Relaxed surfaces of AcHfN2 (R-3m)

Miller indices refer to the conventional cell with roughly a = 3.4 Å, c = 18.1 Å. A slab's termination, or an adsorbate's site, needn't be the most stable one. Unless it was free, the lattice is the bulk crystal's, which may come from another functional.

A (10-14) slab (6 Ac, 6 Hf and 12 N atoms), relaxed in r2SCAN:
24
Lattice="3.3938 0 0 0 7.2492 0 0 0 28.5507" pbc="T T F"
Ac 1.697 2.395 7.926
N 0 4.624 8.07
N 0 0.368 8.272
Hf 1.697 6.071 8.337
N 1.697 6.203 10.386
Hf 0 0.512 10.579
N 1.697 1.963 10.632
Ac 0 4.03 10.605
N 0 0.557 12.811
Ac 1.697 5.673 13.03
Hf 1.697 2.049 13.082
N 0 3.551 13.28
N 1.697 2.11 15.27
Hf 0 3.611 15.469
Ac 0 7.236 15.521
N 1.697 5.103 15.74
Ac 1.697 1.631 17.945
N 0 3.697 17.919
Hf 1.697 5.148 17.972
N 0 6.707 18.165
Hf 0 6.839 20.214
N 1.697 5.292 20.279
N 1.697 1.036 20.481
Ac 0 3.265 20.625

A (10-14) slab with Ac2 beyond the crystal's formula (10 Ac, 8 Hf and 16 N atoms), relaxed in r2SCAN:
34
Lattice="3.3938 0 0 0 14.4985 0 0 0 28.1633" pbc="T T F"
Ac 0 11.685 7.826
Ac 1.697 1.56 9.881
Ac 1.697 8.67 10.052
N 0 11.289 10.176
N 0 3.565 10.284
Hf 1.697 5.112 10.542
N 0 6.587 10.452
Hf 1.697 12.68 10.696
N 0 14.207 10.778
N 1.697 5.257 12.576
Hf 0 6.834 12.703
Ac 0 10.399 12.746
N 1.697 8.289 12.835
N 1.697 12.611 12.756
Ac 0 3.076 12.882
Hf 0 14.155 13.012
N 1.697 1.072 13.21
N 0 6.872 14.953
Hf 1.697 8.288 15.152
Ac 1.697 4.868 15.281
N 0 14.154 15.328
N 0 9.832 15.408
Ac 1.697 12.043 15.417
Hf 1.697 1.11 15.46
N 0 2.687 15.588
N 1.697 8.235 17.385
Hf 0 9.763 17.468
Hf 0 2.832 17.621
N 1.697 1.358 17.711
N 1.697 4.38 17.879
N 1.697 11.154 17.987
Ac 0 13.772 18.112
Ac 0 6.384 18.283
Ac 1.697 10.757 20.338

A (10-14) slab with Ac2 beyond the crystal's formula (10 Ac, 8 Hf and 16 N atoms), relaxed in r2SCAN:
34
Lattice="3.3938 0 0 0 14.4985 0 0 0 26.078" pbc="T T F"
Ac 1.697 1.963 7.674
Ac 1.697 9.873 7.668
N 0 11.733 7.988
N 0 0.195 8.238
Hf 1.697 13.18 8.372
Ac 0 4.26 10.262
N 1.697 13.373 10.398
Hf 0 0.494 10.502
N 1.697 1.931 10.476
N 1.697 6.364 10.52
Ac 0 11.107 10.626
Hf 0 7.749 10.874
N 1.697 9.231 11.043
N 0 0.558 12.686
Hf 1.697 2.063 12.812
N 0 3.556 13.045
Ac 1.697 5.66 13.039
N 0 7.764 13.033
Ac 1.697 12.91 13.039
Hf 1.697 9.258 13.266
N 0 10.763 13.392
N 1.697 2.089 15.035
Hf 0 3.572 15.204
Ac 0 0.214 15.452
N 1.697 4.957 15.558
N 1.697 9.389 15.602
Hf 0 10.827 15.576
N 1.697 12.446 15.68
Ac 0 7.061 15.816
Hf 1.697 12.64 17.707
N 0 11.126 17.84
N 0 14.086 18.09
Ac 1.697 1.447 18.41
Ac 1.697 9.358 18.404
